Relaxed surfaces of BaSrC3 (P-1)

Miller indices refer to the conventional cell with roughly a = 5.9 Å, b = 5.9 Å, c = 5.7 Å, alpha = 108.1°, beta = 80.3°, gamma = 85.5°. A slab's termination, or an adsorbate's site, needn't be the most stable one. Unless it was free, the lattice is the bulk crystal's, which may come from another functional.

A (001) slab (12 Ba, 36 C and 12 Sr atoms), relaxed in r2SCAN+rVV10:
60
Lattice="8.0389 0 0 -0.2153 8.7256 0 0 0 29.3972" pbc="T T F"
Ba 2.368 3.701 7.684
Ba 5.097 7.936 7.659
Sr 0.987 8.174 7.712
Sr 6.506 3.617 7.782
C 0.321 5.661 8.229
C 3.173 1.077 8.447
C 7.279 1.101 8.409
C 4.521 5.244 8.478
C 0.074 4.897 9.292
C 3.621 0.334 9.463
C 7.653 0.42 9.5
C 4.146 4.622 9.602
C 7.836 4.133 10.342
C 3.991 8.351 10.418
C -0.201 8.519 10.597
Sr 1.704 2.008 10.699
C 3.69 4.077 10.716
Sr 6.001 6.349 10.668
Ba 1.978 6.381 10.707
Ba 5.707 2.015 10.766
Ba 7.82 4.089 13.211
Sr 7.796 8.481 13.238
Sr 3.765 4.127 13.331
Ba 3.78 8.416 13.27
C 1.934 1.869 13.442
C 5.838 6.25 13.404
C 6.071 1.736 13.726
C 1.85 6.15 13.704
C 5.736 5.573 14.548
C 1.892 1.168 14.576
C 6.013 1.014 14.846
C 1.818 5.42 14.818
C 1.86 0.438 15.691
C 5.678 4.851 15.668
C 5.911 0.338 15.99
C 1.776 4.718 15.952
Sr -0.055 2.46 16.063
Ba 7.754 6.897 16.124
Ba 3.929 2.498 16.183
Sr 3.737 6.832 16.156
Ba 6.042 4.573 18.628
Ba 1.732 0.207 18.687
Sr 5.748 0.238 18.726
C 0.02 2.511 18.678
Sr 2.007 4.579 18.696
C 3.696 6.794 18.797
C 7.543 6.962 18.976
C 3.913 2.455 19.052
C 7.603 1.965 19.792
C 4.096 6.168 19.894
C 0.09 6.253 19.931
C 3.636 1.69 20.102
C 7.228 1.344 20.916
C 0.538 5.511 20.947
C 4.47 5.487 20.985
C 3.389 0.927 21.165
Sr 5.244 2.97 21.612
Ba 1.342 2.886 21.71
Sr 2.508 7.14 21.682
Ba 6.437 7.378 21.735

A (100) slab (6 Ba, 18 C and 6 Sr atoms), relaxed in r2SCAN+rVV10:
30
Lattice="5.7501 0 0 1.9109 5.6934 0 0 0 30.6518" pbc="T T F"
Ba 6.251 5.048 7.837
C 5.554 2.09 8.114
C 0.8 1.204 8.186
C 1.759 0.287 8.359
Sr 3.052 2.842 8.523
C 7.07 4.41 10.716
Sr 5.801 1.822 10.815
C 2.273 3.527 11.009
Ba 4.443 5.407 11.223
C 3.26 2.67 11.284
C 0.621 1.331 13.638
Ba 7.174 4.278 13.687
C 1.639 0.513 13.899
Sr 3.895 2.163 14.15
C 4.53 5.35 14.194
Sr 1.024 0.998 16.502
C 2.301 3.505 16.458
C 3.281 2.648 16.753
C 4.298 1.83 17.014
Ba 5.407 4.576 16.965
C 1.659 0.491 19.368
Ba 2.387 3.447 19.429
C 4.557 5.328 19.642
Sr 4.869 1.339 19.837
C 5.51 4.444 19.936
Sr 1.867 0.319 22.129
C 3.16 2.874 22.293
C 5.115 1.071 22.538
C 4.119 1.957 22.465
Ba 6.33 3.807 22.815

A (02-1) slab (8 Ba, 24 C and 8 Sr atoms), relaxed in r2SCAN+rVV10 with the first 20 atoms held:
40
Lattice="5.8597 0 0 2.4614 10.8772 0 0 0 25.1442" pbc="T T F"
Ba 4.845 1.253 10.847
Sr 3.17 6.622 10.834
C 6.111 6.491 10.864
C 1.891 0.726 10.973
C 5.541 5.3 11.025
C 4.953 4.12 11.238
C 3.765 10.424 11.186
C 3.194 9.233 11.347
Ba 1.999 3.594 11.363
Sr 6.135 9.102 11.377
C 4.634 0.46 13.797
Sr 1.693 0.591 13.767
Ba 5.829 6.1 13.781
C 2.875 5.573 13.906
C 6.525 10.146 13.958
C 2.287 4.394 14.12
C 5.937 8.967 14.172
Sr 4.658 3.071 14.311
C 1.717 3.202 14.28
Ba 2.983 8.44 14.297
C 5.159 1.482 8.027
Sr 2.158 1.769 7.994
Ba 6.334 7.242 7.954
C 4.496 0.329 8.117
C 3.468 6.637 8.139
C 2.773 5.499 8.233
C 6.299 10.067 8.336
C 2.098 4.362 8.389
Sr 5.088 4.113 8.454
Ba 3.377 9.52 8.458
Ba 4.451 0.174 16.686
Sr 2.74 5.58 16.691
C 5.73 5.331 16.756
C 3.991 10.504 16.808
C 5.055 4.195 16.912
C 4.36 3.056 17.005
C 3.332 9.364 17.027
Sr 5.67 7.924 17.15
C 2.669 8.212 17.117
Ba 1.494 2.451 17.19

A (110) slab (6 Ba, 18 C and 6 Sr atoms), relaxed in r2SCAN+rVV10:
30
Lattice="5.7501 0 0 -2.8364 7.4922 0 0 0 26.928" pbc="T T F"
Ba -2.342 7.022 7.939
Sr 1.845 3.431 8.057
C 4.327 2.505 8.341
C 0.338 5.959 8.505
C -0.356 2.098 8.983
C 1.348 5.67 9.298
C 0.713 1.685 9.712
C 2.445 5.362 10.012
Ba 3.277 0.693 10.325
Sr -0.943 4.39 10.35
Ba 1.581 3.372 12.241
Sr 2.97 7.152 12.246
C -0.296 6.209 12.576
C 4.227 2.303 12.727
C 0.726 5.894 13.366
C -0.536 1.965 13.562
C 1.713 5.555 14.201
C 0.486 1.649 14.352
Sr 2.97 0.706 14.682
Ba -1.391 4.487 14.687
Sr 1.132 3.468 16.578
Ba 2.663 7.165 16.603
C 3.495 2.496 16.916
C -0.523 6.174 17.216
C 4.592 2.189 17.63
C 0.546 5.761 17.945
C -0.148 1.899 18.423
C 1.613 5.353 18.587
Sr -1.655 4.427 18.872
Ba 2.532 0.837 18.989
